Relaxed structures: Fm-3m MgO(100) on Cmcm SnSe(010)

10 cells of MgO(100) on 5 of SnSe(010), with [021] along [10-2]; the film is strained by +1.7% and +1.0% in the plane and −0.5% along its normal. The learned potential PET-MAD placed the film on the substrate, for up to three pairs of terminations. DFT then relaxed up to 6 Å on each side of the interface, with the rest of the substrate held and the rest of the film rigid, and the same atoms of each slab alone.

The interface (90 Mg, 90 O, 40 Se and 40 Sn atoms), relaxed in r2SCAN+rVV10:
260
Lattice="-8.4568 4.2553 0 -4.2284 -8.5105 0 0 0 53.76" pbc="T T F"
Sn -11.764 -4.422 6.705
Sn -7.536 -4.422 6.705
Sn -3.308 -4.422 6.705
Sn -7.536 -0.167 6.705
Sn -3.308 -0.167 6.705
Se -5.265 -6.454 6.951
Se -9.493 -2.199 6.951
Se -5.265 -2.199 6.951
Se -9.493 2.057 6.951
Se -5.265 2.057 6.951
Se -11.612 -4.332 9.406
Se -7.384 -4.332 9.406
Se -3.156 -4.332 9.406
Se -7.384 -0.076 9.406
Se -3.156 -0.076 9.406
Sn -5.438 -6.571 9.654
Sn -9.666 -2.316 9.654
Sn -5.438 -2.316 9.654
Sn -1.209 -2.316 9.654
Sn -5.438 1.939 9.654
Sn -7.4 -6.383 12.642
Sn -3.171 -6.383 12.642
Sn -7.4 -2.128 12.642
Sn -3.171 -2.128 12.642
Sn -7.4 2.128 12.642
Se -9.514 -4.255 12.888
Se -5.285 -4.255 12.888
Se -9.514 0 12.888
Se -5.285 0 12.888
Se -1.057 0 12.888
Se -7.4 -6.383 15.348
Se -3.171 -6.383 15.348
Se -7.4 -2.128 15.348
Se -3.171 -2.128 15.348
Se -7.4 2.128 15.348
Sn -9.514 -4.255 15.594
Sn -5.285 -4.255 15.594
Sn -9.514 0 15.594
Sn -5.285 0 15.594
Sn -1.057 0 15.594
Sn -11.628 -4.255 18.511
Sn -7.4 -4.255 18.511
Sn -3.171 -4.255 18.511
Sn -7.4 0 18.511
Sn -3.171 0 18.511
Se -5.285 -6.383 18.757
Se -9.514 -2.128 18.757
Se -5.285 -2.128 18.757
Se -1.057 -2.128 18.757
Se -5.286 2.128 18.757
Se -11.628 -4.255 21.217
Se -7.4 -4.255 21.217
Se -3.171 -4.255 21.217
Se -7.4 0 21.217
Se -3.171 0 21.217
Sn -5.285 -6.383 21.463
Sn -9.514 -2.128 21.463
Sn -5.285 -2.128 21.463
Sn -1.057 -2.128 21.463
Sn -5.286 2.128 21.463
Sn -7.392 -6.068 24.398
Sn -3.152 -6.065 24.358
Sn -7.376 -1.805 24.402
Sn -3.164 -1.822 24.407
Sn -7.379 2.413 24.426
Se -5.287 0.093 24.544
Se -9.507 -4.17 24.609
Se -5.283 -4.154 24.628
Se -9.497 0.097 24.593
Se -1.051 0.077 24.625
Se -7.399 -6.275 27.123
Se -3.159 -6.307 27.06
Se -3.163 -2.028 27.148
Se -7.369 -2.039 27.171
Se -7.414 2.193 27.18
Sn -9.5 -3.97 27.306
Sn -5.271 -3.983 27.331
Sn -5.275 0.239 27.288
Sn -9.495 0.259 27.315
Sn -1.045 0.289 27.3
O -5.62 -0.047 30.348
O -3.512 -6.441 30.433
O -6.46 -6.007 30.429
O -9.426 -5.584 30.401
Mg -4.772 -4.749 30.441
Mg -7.734 -4.318 30.433
Mg -10.709 -3.882 30.444
O -3.082 -3.463 30.404
O -6.04 -3.034 30.386
O -9.014 -2.612 30.388
Mg -1.402 -2.165 30.434
Mg -4.336 -1.76 30.407
Mg -7.32 -1.342 30.372
Mg -10.29 -0.913 30.425
O -2.665 -0.47 30.413
O -8.587 0.379 30.369
Mg -3.912 1.24 30.424
Mg -6.9 1.673 30.391
O -8.166 3.36 30.423
Mg -5.198 -7.708 30.459
O -5.203 -7.712 32.522
Mg -3.507 -6.436 32.509
Mg -6.468 -6.006 32.507
Mg -9.431 -5.587 32.494
O -4.776 -4.728 32.513
O -7.737 -4.303 32.504
O -10.694 -3.884 32.512
Mg -3.085 -3.457 32.496
Mg -6.044 -3.025 32.488
Mg -9.003 -2.604 32.491
O -1.396 -2.183 32.505
O -4.358 -1.75 32.493
O -7.313 -1.326 32.48
O -10.268 -0.903 32.503
Mg -2.668 -0.475 32.501
Mg -5.627 -0.051 32.478
Mg -8.579 0.371 32.483
O -3.938 1.224 32.502
O -6.892 1.644 32.49
Mg -8.161 3.349 32.503
Mg -5.201 -7.712 34.587
O -3.507 -6.434 34.589
O -6.471 -6.008 34.588
O -9.429 -5.585 34.584
Mg -4.777 -4.729 34.585
Mg -7.738 -4.305 34.583
Mg -10.695 -3.883 34.585
O -3.086 -3.455 34.585
O -6.047 -3.027 34.583
O -9.003 -2.603 34.584
Mg -1.395 -2.182 34.583
Mg -4.357 -1.752 34.581
Mg -7.314 -1.327 34.578
Mg -10.271 -0.902 34.583
O -2.666 -0.478 34.586
O -5.625 -0.053 34.58
O -8.581 0.372 34.581
Mg -3.936 1.224 34.583
Mg -6.892 1.647 34.58
O -8.16 3.349 34.587
O -5.2 -7.711 36.668
Mg -3.509 -6.435 36.668
Mg -6.469 -6.009 36.668
Mg -9.429 -5.584 36.668
O -4.778 -4.733 36.668
O -7.737 -4.307 36.668
O -10.697 -3.882 36.668
Mg -3.086 -3.456 36.668
Mg -6.046 -3.03 36.668
Mg -9.006 -2.605 36.668
O -1.395 -2.179 36.668
O -4.355 -1.754 36.668
O -7.315 -1.328 36.668
O -10.275 -0.903 36.668
Mg -2.663 -0.477 36.668
Mg -5.623 -0.052 36.668
Mg -8.583 0.374 36.668
O -3.932 1.225 36.668
O -6.892 1.65 36.668
Mg -8.16 3.353 36.668
Mg -5.2 -7.711 38.75
O -3.509 -6.435 38.75
O -6.469 -6.009 38.75
O -9.429 -5.584 38.75
Mg -4.778 -4.733 38.75
Mg -7.737 -4.307 38.75
Mg -10.697 -3.882 38.75
O -3.086 -3.456 38.75
O -6.046 -3.03 38.75
O -9.006 -2.605 38.75
Mg -1.395 -2.179 38.75
Mg -4.355 -1.754 38.75
Mg -7.315 -1.328 38.75
Mg -10.275 -0.903 38.75
O -2.663 -0.477 38.75
O -5.623 -0.052 38.75
O -8.583 0.374 38.75
Mg -3.932 1.225 38.75
Mg -6.892 1.65 38.75
O -8.16 3.353 38.75
O -5.2 -7.711 40.832
Mg -3.509 -6.435 40.832
Mg -6.469 -6.009 40.832
Mg -9.429 -5.584 40.832
O -4.778 -4.733 40.832
O -7.737 -4.307 40.832
O -10.697 -3.882 40.832
Mg -3.086 -3.456 40.832
Mg -6.046 -3.03 40.832
Mg -9.006 -2.605 40.832
O -1.395 -2.179 40.832
O -4.355 -1.754 40.832
O -7.315 -1.328 40.832
O -10.275 -0.903 40.832
Mg -2.663 -0.477 40.832
Mg -5.623 -0.052 40.832
Mg -8.583 0.374 40.832
O -3.932 1.225 40.832
O -6.892 1.65 40.832
Mg -8.16 3.353 40.832
Mg -5.203 -7.711 42.916
O -3.511 -6.435 42.9
O -6.471 -6.01 42.9
O -9.431 -5.584 42.9
Mg -4.78 -4.733 42.916
Mg -7.74 -4.307 42.916
Mg -10.7 -3.882 42.916
O -3.088 -3.457 42.9
O -6.048 -3.031 42.9
O -9.008 -2.606 42.9
Mg -1.397 -2.18 42.916
Mg -4.357 -1.754 42.916
Mg -7.317 -1.329 42.916
Mg -10.277 -0.903 42.916
O -2.666 -0.478 42.9
O -5.625 -0.052 42.9
O -8.585 0.373 42.9
Mg -3.934 1.225 42.916
Mg -6.894 1.65 42.916
O -8.162 3.352 42.9
O -5.204 -7.712 44.979
Mg -3.511 -6.434 44.998
Mg -6.471 -6.009 44.998
Mg -9.431 -5.583 44.998
O -4.781 -4.733 44.979
O -7.741 -4.308 44.979
O -10.701 -3.882 44.979
Mg -3.088 -3.456 44.998
Mg -6.048 -3.03 44.998
Mg -9.008 -2.605 44.998
O -1.398 -2.18 44.979
O -4.358 -1.754 44.979
O -7.318 -1.329 44.979
O -10.278 -0.903 44.979
Mg -2.666 -0.477 44.998
Mg -5.625 -0.051 44.998
Mg -8.585 0.374 44.998
O -3.935 1.224 44.979
O -6.895 1.65 44.979
Mg -8.162 3.353 44.998
Mg -5.203 -7.711 47.071
O -3.511 -6.435 47.09
O -6.471 -6.009 47.09
O -9.431 -5.584 47.09
Mg -4.78 -4.732 47.071
Mg -7.74 -4.307 47.071
Mg -10.7 -3.881 47.071
O -3.089 -3.456 47.09
O -6.048 -3.031 47.09
O -9.008 -2.605 47.09
Mg -1.397 -2.179 47.071
Mg -4.357 -1.754 47.071
Mg -7.317 -1.328 47.071
Mg -10.277 -0.903 47.071
O -2.666 -0.477 47.09
O -5.626 -0.052 47.09
O -8.585 0.374 47.09
Mg -3.934 1.225 47.071
Mg -6.894 1.651 47.071
O -8.163 3.352 47.09

The strained slab of Fm-3m MgO(100) alone (90 Mg and 90 O atoms), relaxed in r2SCAN+rVV10:
180
Lattice="-8.4568 4.2553 0 -4.2284 -8.5105 0 0 0 30.24" pbc="T T F"
Mg -5.201 -7.711 6.802
O -3.509 -6.434 6.76
O -6.469 -6.009 6.76
O -9.429 -5.583 6.76
Mg -4.778 -4.732 6.802
Mg -7.738 -4.307 6.802
Mg -10.697 -3.881 6.802
O -3.086 -3.456 6.76
O -6.046 -3.03 6.76
O -9.006 -2.605 6.76
Mg -1.395 -2.179 6.802
Mg -4.355 -1.753 6.802
Mg -7.315 -1.328 6.802
Mg -10.275 -0.902 6.802
O -2.664 -0.477 6.76
O -5.623 -0.051 6.76
O -8.583 0.374 6.76
Mg -3.932 1.225 6.802
Mg -6.892 1.651 6.802
O -8.161 3.353 6.76
O -5.201 -7.711 8.872
Mg -3.509 -6.434 8.865
Mg -6.469 -6.009 8.865
Mg -9.429 -5.583 8.865
O -4.778 -4.732 8.872
O -7.738 -4.307 8.872
O -10.697 -3.881 8.872
Mg -3.086 -3.456 8.865
Mg -6.046 -3.03 8.865
Mg -9.006 -2.604 8.865
O -1.395 -2.179 8.872
O -4.355 -1.753 8.872
O -7.315 -1.328 8.872
O -10.275 -0.902 8.872
Mg -2.663 -0.477 8.865
Mg -5.623 -0.051 8.865
Mg -8.583 0.374 8.865
O -3.932 1.225 8.872
O -6.892 1.651 8.872
Mg -8.16 3.353 8.865
Mg -5.2 -7.711 10.954
O -3.509 -6.434 10.953
O -6.469 -6.009 10.953
O -9.429 -5.583 10.953
Mg -4.778 -4.732 10.954
Mg -7.737 -4.307 10.954
Mg -10.697 -3.881 10.954
O -3.086 -3.456 10.953
O -6.046 -3.03 10.953
O -9.006 -2.605 10.953
Mg -1.395 -2.179 10.954
Mg -4.355 -1.754 10.954
Mg -7.315 -1.328 10.954
Mg -10.274 -0.902 10.954
O -2.663 -0.477 10.953
O -5.623 -0.051 10.953
O -8.583 0.374 10.953
Mg -3.932 1.225 10.954
Mg -6.892 1.651 10.954
O -8.16 3.353 10.953
O -5.2 -7.711 13.038
Mg -3.509 -6.434 13.038
Mg -6.469 -6.009 13.038
Mg -9.429 -5.583 13.038
O -4.777 -4.732 13.038
O -7.737 -4.307 13.038
O -10.697 -3.881 13.038
Mg -3.086 -3.456 13.038
Mg -6.046 -3.03 13.038
Mg -9.006 -2.605 13.038
O -1.395 -2.179 13.038
O -4.354 -1.753 13.038
O -7.314 -1.328 13.038
O -10.274 -0.902 13.038
Mg -2.663 -0.477 13.038
Mg -5.623 -0.051 13.038
Mg -8.583 0.374 13.038
O -3.932 1.225 13.038
O -6.892 1.651 13.038
Mg -8.16 3.353 13.038
Mg -5.2 -7.711 15.12
O -3.509 -6.434 15.12
O -6.469 -6.009 15.12
O -9.429 -5.583 15.12
Mg -4.777 -4.732 15.12
Mg -7.737 -4.307 15.12
Mg -10.697 -3.881 15.12
O -3.086 -3.456 15.12
O -6.046 -3.03 15.12
O -9.006 -2.605 15.12
Mg -1.395 -2.179 15.12
Mg -4.354 -1.753 15.12
Mg -7.314 -1.328 15.12
Mg -10.274 -0.902 15.12
O -2.663 -0.477 15.12
O -5.623 -0.051 15.12
O -8.583 0.374 15.12
Mg -3.932 1.225 15.12
Mg -6.892 1.651 15.12
O -8.16 3.353 15.12
O -5.2 -7.711 17.202
Mg -3.509 -6.434 17.202
Mg -6.469 -6.009 17.202
Mg -9.429 -5.583 17.202
O -4.777 -4.732 17.202
O -7.737 -4.307 17.202
O -10.697 -3.881 17.202
Mg -3.086 -3.456 17.202
Mg -6.046 -3.03 17.202
Mg -9.006 -2.605 17.202
O -1.395 -2.179 17.202
O -4.354 -1.753 17.202
O -7.314 -1.328 17.202
O -10.274 -0.902 17.202
Mg -2.663 -0.477 17.202
Mg -5.623 -0.051 17.202
Mg -8.583 0.374 17.202
O -3.932 1.225 17.202
O -6.892 1.651 17.202
Mg -8.16 3.353 17.202
Mg -5.203 -7.711 19.286
O -3.511 -6.435 19.27
O -6.471 -6.009 19.27
O -9.431 -5.584 19.27
Mg -4.78 -4.732 19.286
Mg -7.74 -4.307 19.286
Mg -10.7 -3.881 19.286
O -3.088 -3.456 19.27
O -6.048 -3.031 19.27
O -9.008 -2.605 19.27
Mg -1.397 -2.179 19.286
Mg -4.357 -1.754 19.286
Mg -7.317 -1.328 19.286
Mg -10.277 -0.903 19.286
O -2.665 -0.477 19.27
O -5.625 -0.052 19.27
O -8.585 0.374 19.27
Mg -3.934 1.225 19.286
Mg -6.894 1.651 19.286
O -8.162 3.352 19.27
O -5.203 -7.711 21.349
O -4.781 -4.733 21.349
O -7.74 -4.307 21.349
O -10.7 -3.882 21.349
O -1.398 -2.18 21.349
O -4.358 -1.754 21.349
O -7.318 -1.328 21.349
O -10.277 -0.903 21.349
O -3.935 1.225 21.349
O -6.895 1.65 21.349
Mg -3.511 -6.434 21.368
Mg -6.471 -6.008 21.368
Mg -9.431 -5.583 21.368
Mg -3.088 -3.455 21.368
Mg -6.048 -3.03 21.368
Mg -9.008 -2.604 21.368
Mg -2.665 -0.477 21.368
Mg -5.625 -0.051 21.368
Mg -8.585 0.375 21.368
Mg -8.162 3.353 21.368
Mg -5.203 -7.711 23.441
Mg -4.78 -4.732 23.441
Mg -7.74 -4.306 23.441
Mg -10.7 -3.881 23.441
Mg -1.397 -2.179 23.441
Mg -4.357 -1.753 23.441
Mg -7.317 -1.328 23.441
Mg -10.277 -0.902 23.441
Mg -3.934 1.225 23.441
Mg -6.894 1.651 23.441
O -3.511 -6.434 23.461
O -6.471 -6.009 23.461
O -9.431 -5.583 23.461
O -3.088 -3.456 23.461
O -6.048 -3.03 23.461
O -9.008 -2.605 23.461
O -2.666 -0.477 23.461
O -5.625 -0.052 23.461
O -8.585 0.374 23.461
O -8.162 3.353 23.461
